Relaxed structures: amorphous Co48Fe40B12

A learned potential made each cell by melting and quenching, and DFT then relaxed it at 0 K.

A cell of the glass, with its volume free (12 B, 48 Co and 40 Fe atoms), relaxed in r2SCAN:
100
Lattice="10.2348 0 0 0 10.2348 0 0 0 10.2348" pbc="T T T"
Co 0.146 7.491 0.017
Co 5.875 3.873 0.197
B 3.842 0.38 0.436
B 1.011 2.896 0.59
B 9.608 9.379 0.635
Co 7.571 0.002 0.752
Fe 9.903 1.282 0.772
Co 4.015 5.336 0.761
Co 5.489 1.336 1.177
Fe 1.569 9.483 1.18
Co 3.593 2.689 1.259
Fe 6.211 6.447 1.353
Co 8.114 8.08 1.438
Co 9.544 5.846 1.513
Fe 2.159 7.007 1.528
Co 7.547 2.301 1.613
Fe 1.884 4.549 1.642
Co 5.28 9.18 1.563
Fe 9.88 3.613 1.914
Co 7.535 4.613 1.891
B 4.339 7.094 1.868
Co 3.364 0.46 2.364
Co 5.25 4.09 2.431
Fe 1.399 1.732 2.518
Co 0.077 7.908 2.515
Fe 9.597 10.11 2.73
Fe 7.048 0.245 3.153
Fe 3.586 8.438 3.184
Co 8.325 6.627 3.282
Co 4.991 1.925 3.357
Fe 9.078 2.044 3.369
Co 3.048 3.508 3.407
Co 3.57 5.91 3.406
Fe 6.268 7.994 3.382
Co 0.852 5.692 3.478
B 1.781 7.421 3.525
Co 7.001 2.981 3.879
Co 8.78 4.535 3.915
Fe 1.619 9.48 3.899
Fe 6.199 5.635 4.022
Co 0.87 3.451 4.115
Co 8.516 8.668 4.228
Fe 4.945 10.063 4.302
Co 0.619 1.203 4.785
Fe 3.054 1.606 4.926
Co 4.914 3.829 4.885
Fe 0.175 7.483 5.173
B 3.31 9.161 5.222
B 10.117 9.619 5.18
Fe 8.368 0.609 5.26
B 4.216 5.825 5.313
Fe 2.497 7.146 5.382
Fe 4.907 7.743 5.426
Co 6.194 1.542 5.622
Co 9.157 2.85 5.604
Fe 7.917 6.624 5.619
Co 6.72 9.113 5.637
Fe 2.743 4.467 5.712
Co 10.225 5.134 5.699
Fe 7.235 4.136 5.939
Fe 1.673 9.496 6.441
Co 1.027 2.948 6.472
Co 5.621 5.706 6.694
Fe 4.37 0.129 6.777
Co 4.353 2.659 6.789
Co 9.183 8.842 6.87
Co 10.058 0.813 6.968
Fe 7.993 2.123 7.474
Fe 3.479 6.629 7.456
Co 2.253 1.232 7.608
B 7.479 5.563 7.629
B 5.794 1.571 7.749
B 2.618 3.266 7.692
Fe 9.141 4.274 7.723
Fe 1.406 5.064 7.654
Fe 9.48 6.64 7.739
Co 7.182 7.537 7.65
Fe 7.032 10.03 7.729
Fe 5.051 8.328 7.834
Co 1.322 7.631 7.866
Co 6.48 3.861 8.201
Co 4.07 4.52 8.343
Fe 0.409 2.48 8.749
Fe 3.104 9.66 8.886
Fe 0.666 9.746 8.972
Co 8.856 0.642 9.065
Fe 4.205 2.077 9.11
Fe 5.582 6.097 9.092
Co 8.622 8.558 9.212
Co 5.351 10.152 9.42
Co 6.784 1.782 9.506
Co 2.321 6.112 9.565
Co 2.407 3.704 9.68
Fe 0.258 4.931 9.811
Fe 8.048 5.969 9.768
B 2.019 8.097 9.781
Fe 8.507 3.38 9.943
Co 6.507 8.188 9.895
Co 2.061 1.252 10.22
Co 4.074 7.849 10.187

A cell of the glass, with its volume free (12 B, 48 Co and 40 Fe atoms), relaxed in r2SCAN:
100
Lattice="10.2277 0 0 0 10.2277 0 0 0 10.2277" pbc="T T T"
Co 6.803 2.979 0.03
Fe 4.053 1.581 0.359
Fe 9.638 10.171 0.412
Fe 4.808 4.262 0.504
Co 8.737 4.377 0.51
Fe 0.206 7.954 0.513
Fe 1.984 9.962 0.588
B 8.004 9.008 0.671
Fe 4.369 9.186 0.726
Fe 6.783 0.744 0.92
Co 2.763 5.484 0.929
Fe 8.151 6.812 0.911
B 6.134 6.808 0.981
Co 0.617 3.363 1.079
Co 0.416 5.765 1.087
B 0.257 1.401 1.703
Co 6.748 4.901 1.781
Co 3.201 3.155 1.924
Co 2.532 7.746 1.861
Fe 6.512 8.811 2.102
Co 5.645 2.727 2.217
Co 4.663 6.427 2.231
Fe 8.145 2.812 2.286
Co 4.831 0.558 2.437
B 3.03 9.666 2.394
Co 8.729 0.514 2.522
Co 0.748 9.602 2.477
Co 2.166 1.33 2.572
Fe 8.948 8.305 2.568
Co 1.586 4.685 2.764
Co 9.091 5.011 2.998
Fe 0.625 7.017 3.149
Fe 6.946 6.77 3.284
Co 4.456 8.415 3.318
Co 0.164 2.623 3.428
Co 4.339 4.466 3.374
B 3.458 0.194 3.937
Co 2.849 6.362 3.926
Co 6.843 1.598 4.011
Fe 6.612 4.145 4.162
Fe 2.176 8.818 4.184
Co 4.196 2.06 4.265
Co 7.682 9.342 4.267
B 8.605 3.166 4.385
Co 2.309 3.454 4.564
Co 10.099 9.275 4.593
Co 0.616 5.056 4.818
Co 5.137 6.157 4.831
Fe 5.478 10.005 4.776
Co 1.607 1.056 4.872
Fe 9.013 7.05 4.896
Fe 8.984 1.121 4.951
B 7.142 6.086 5.248
Co 8.579 4.776 5.602
Co 1.074 7.23 5.626
Fe 4.03 8.073 5.599
Co 6.608 7.983 5.772
Fe 4.353 3.957 5.942
Fe 0.029 2.927 6.044
Fe 3.482 0.251 6.147
B 3.011 2.279 6.086
Co 7.534 2.738 6.228
B 0.193 0.527 6.277
Fe 2.915 5.843 6.275
Fe 5.41 1.789 6.374
Co 7.241 0.258 6.496
Co 1.528 9.313 6.501
Fe 9.108 9.023 6.715
Fe 6.345 4.984 6.757
Fe 0.072 5.367 7.053
Co 2.058 3.873 7.15
Co 8.059 6.607 7.268
Co 1.566 1.464 7.389
Fe 5.267 9.477 7.444
Fe 5.357 7.044 7.614
Co 2.972 7.806 7.601
B 7.172 8.569 7.669
Fe 9.282 1.48 7.774
Co 0.494 7.498 7.937
Fe 3.684 2.326 8.137
Fe 8.321 3.924 8.145
B 7.232 1.866 8.152
Co 5.809 3.345 8.245
Fe 4.085 4.983 8.392
Fe 0.576 9.708 8.629
Co 0.32 3.506 8.742
Fe 3.126 10.16 8.67
Co 7.844 10.215 8.935
Co 5.584 0.937 8.985
Fe 1.672 5.625 8.98
B 4.335 8.436 8.998
Fe 8.693 8.072 9.051
Co 9.465 5.873 9.229
Fe 6.728 5.564 9.403
Fe 6.348 8.367 9.736
Co 1.263 1.604 9.77
Co 2.604 3.563 9.776
Fe 2.37 7.855 9.777
Co 4.483 6.704 10.001
Co 8.982 2.068 10.182

A cell of the glass, with its volume free (12 B, 48 Co and 40 Fe atoms), relaxed in r2SCAN:
100
Lattice="10.2347 0 0 0 10.2347 0 0 0 10.2347" pbc="T T T"
Fe 8.837 10.115 0.105
Co 4.751 1.396 0.239
Co 3.483 3.416 0.489
Co 0.807 0.57 0.635
Fe 9.145 2.305 0.736
Co 7.561 4.297 0.766
Fe 9.268 6.378 0.841
Fe 6.763 6.528 0.847
B 2.67 1.334 0.89
Fe 1.438 4.935 1.03
B 2.26 7.337 1.016
Co 4.501 7.545 1.089
Fe 0.463 8.522 1.269
Fe 6.843 0.689 1.367
Co 2.886 9.446 1.419
Co 8.141 8.402 1.588
Fe 5.022 5.151 1.654
Co 1.5 2.672 1.924
Co 5.68 2.899 1.878
Co 9.565 4.324 2.093
Co 5.326 9.419 2.239
Co 9.118 0.345 2.329
Co 3.868 1.566 2.451
Co 2.823 6.139 2.52
Fe 7.789 2.524 2.785
Fe 3.338 3.893 2.814
Fe 0.555 6.358 2.862
Fe 1.249 0.354 2.969
Co 6.934 4.763 3.116
Co 8.451 6.583 3.072
Fe 6.176 7.222 3.069
Co 10.022 2.36 3.355
Co 9.687 8.613 3.548
Co 4.004 7.689 3.607
Co 7.406 9.268 3.626
Fe 3.587 10.008 3.775
Co 5.998 0.938 3.87
Co 1.209 4.34 3.977
Fe 1.735 8.259 3.968
Co 4.71 5.47 4.162
Fe 2.412 2.151 4.472
Co 5.012 2.966 4.479
Fe 8.91 4.473 4.484
Fe 9.069 0.576 4.731
B 3.29 4.087 4.878
Co 7.508 2.472 5.016
Co 5.51 8.925 4.992
Fe 2.439 6.122 5.153
Fe 10.13 6.745 5.174
Fe 7.433 6.778 5.21
B 3.396 8.565 5.427
Fe 6.503 4.644 5.515
B 0.188 8.839 5.451
Fe 1.879 10.211 5.509
Co 0.249 2.366 5.563
Co 8.389 8.818 5.716
Fe 4.289 0.756 5.815
B 0.244 4.714 5.781
Fe 4.881 6.902 6.072
B 3.757 2.74 6.151
Fe 6.703 0.243 6.319
Fe 2.007 3.938 6.464
Co 4.346 4.621 6.546
B 7.845 3.641 6.719
Fe 1.716 8.081 6.714
Co 8.627 5.463 6.825
Co 0.006 0.05 6.89
Co 8.428 1.706 6.982
Co 5.958 2.694 6.978
Co 6.728 7.86 7.238
Fe 1.93 1.688 7.341
Co 4.147 8.926 7.34
Co 0.768 5.83 7.374
Fe 9.652 7.709 7.496
Fe 10.051 3.52 7.552
Co 3.072 6.414 7.725
B 2.066 9.836 7.675
Co 6.305 5.174 7.872
Co 4.847 0.92 8.083
Fe 8.3 9.539 8.129
B 6.038 9.51 8.186
Fe 3.744 2.918 8.316
B 4.29 4.982 8.615
Co 7.891 3.49 8.739
Co 9.739 1.491 8.838
Co 2.066 4.508 8.82
Fe 5.159 7.049 8.91
Fe 8.055 6.427 8.952
Co 0.562 9.317 9.012
Fe 7.014 1.196 9.059
Co 2.788 0.471 9.32
Fe 2.754 8.284 9.368
Fe 5.698 3.555 9.645
Co 0.844 6.818 9.561
Fe 1.397 2.541 9.718
Fe 9.859 4.45 9.711
B 9.231 8.102 9.718
Co 6.934 8.532 9.816
Co 4.859 9.453 9.864
Co 3.337 5.91 10.198

A cell of the glass, with its volume free (12 B, 48 Co and 40 Fe atoms), relaxed in r2SCAN:
100
Lattice="10.2423 0 0 0 10.2423 0 0 0 10.2423" pbc="T T T"
Fe 6.627 9.261 0.347
Fe 3.493 6.133 0.373
Co 2.708 8.623 0.549
B 9.917 5.995 0.61
Fe 7.561 2.716 0.754
B 0.424 1.173 0.869
Fe 7.717 5.394 0.908
Co 8.781 7.764 1.027
Co 1.246 4.748 1.07
Fe 2.694 0.888 1.163
Co 0.688 9.445 1.245
Fe 3.487 3.735 1.258
Co 8.679 0.359 1.37
Co 5.801 7.354 1.354
Co 6.145 1.02 1.461
Co 9.754 2.966 1.587
Fe 1.289 7.052 1.8
Fe 4.51 9.464 1.871
Co 5.861 3.565 2.096
B 3.623 7.371 2.104
B 2.884 5.606 2.254
Co 4.944 5.599 2.395
Co 1.771 2.611 2.49
Co 4.35 1.888 2.624
Co 7.117 9.186 2.634
Fe 9.598 5.805 2.735
Co 0.353 0.835 3.035
Co 7.416 6.812 2.976
Fe 2.282 8.9 3.046
Co 7.745 4.343 3.139
Fe 9.769 8.657 3.05
Fe 7.877 1.872 3.161
Fe 1.391 4.81 3.399
Fe 3.663 4.001 3.72
Fe 5.077 8.001 3.684
Co 9.92 3.197 3.816
Fe 5.655 0.365 3.868
Fe 2.756 0.858 3.983
Co 3.247 6.545 4.038
B 9.019 7.255 4.182
Co 8.495 10.194 4.305
Fe 5.837 3.067 4.472
Fe 6.05 5.593 4.536
Fe 0.921 7.013 4.668
Fe 0.864 9.796 4.95
Fe 7.191 8.231 4.966
Fe 1.866 2.917 5.134
B 2.199 5.151 5.214
Co 8.126 3.498 5.319
Co 8.43 5.863 5.297
Fe 3.289 8.978 5.362
Co 7.002 1.399 5.564
Fe 9.783 1.577 5.571
Co 0.173 4.546 5.62
Co 4.21 1.731 5.7
Co 9.446 8.383 5.788
Co 4.198 4.673 5.863
Co 5.499 9.673 5.941
Co 5.156 7.172 5.993
Co 2.823 6.745 6.338
Fe 1.945 0.928 6.633
Fe 6.606 4.623 6.733
Co 7.825 9.913 6.827
B 2.95 2.875 6.886
Co 0.347 6.483 7.06
Fe 1.483 8.67 7.088
Co 2.114 4.674 7.17
Fe 7.653 7.013 7.225
Co 8.393 2.22 7.385
Co 8.919 4.672 7.468
B 3.894 8.067 7.502
Co 3.803 10.065 7.596
Fe 9.973 0.099 7.71
Fe 5.801 1.385 7.662
B 9.538 8.1 7.713
Fe 0.668 2.805 7.778
Co 4.77 3.541 7.815
Fe 6.076 8.876 8.026
Fe 4.941 6.076 8.092
Co 2.543 6.859 8.631
Fe 3.236 1.908 8.686
B 7.337 5.384 8.735
Co 7.002 3.422 8.83
B 2.736 8.867 8.801
Fe 0.906 5.35 9.107
Co 9.052 6.52 9.112
Co 8.398 8.907 9.089
Fe 1.559 0.315 9.267
Co 7.333 0.818 9.264
Co 3.092 4.248 9.291
Fe 0.589 8.135 9.42
Co 9.429 1.737 9.548
Co 6.794 7.108 9.561
Fe 4.579 8.052 9.589
Fe 9.289 4.065 9.712
Co 4.635 0.231 9.804
B 9.832 10.036 9.94
Co 5.105 2.497 10.104
Co 1.401 2.719 10.144
Co 5.526 4.886 10.13
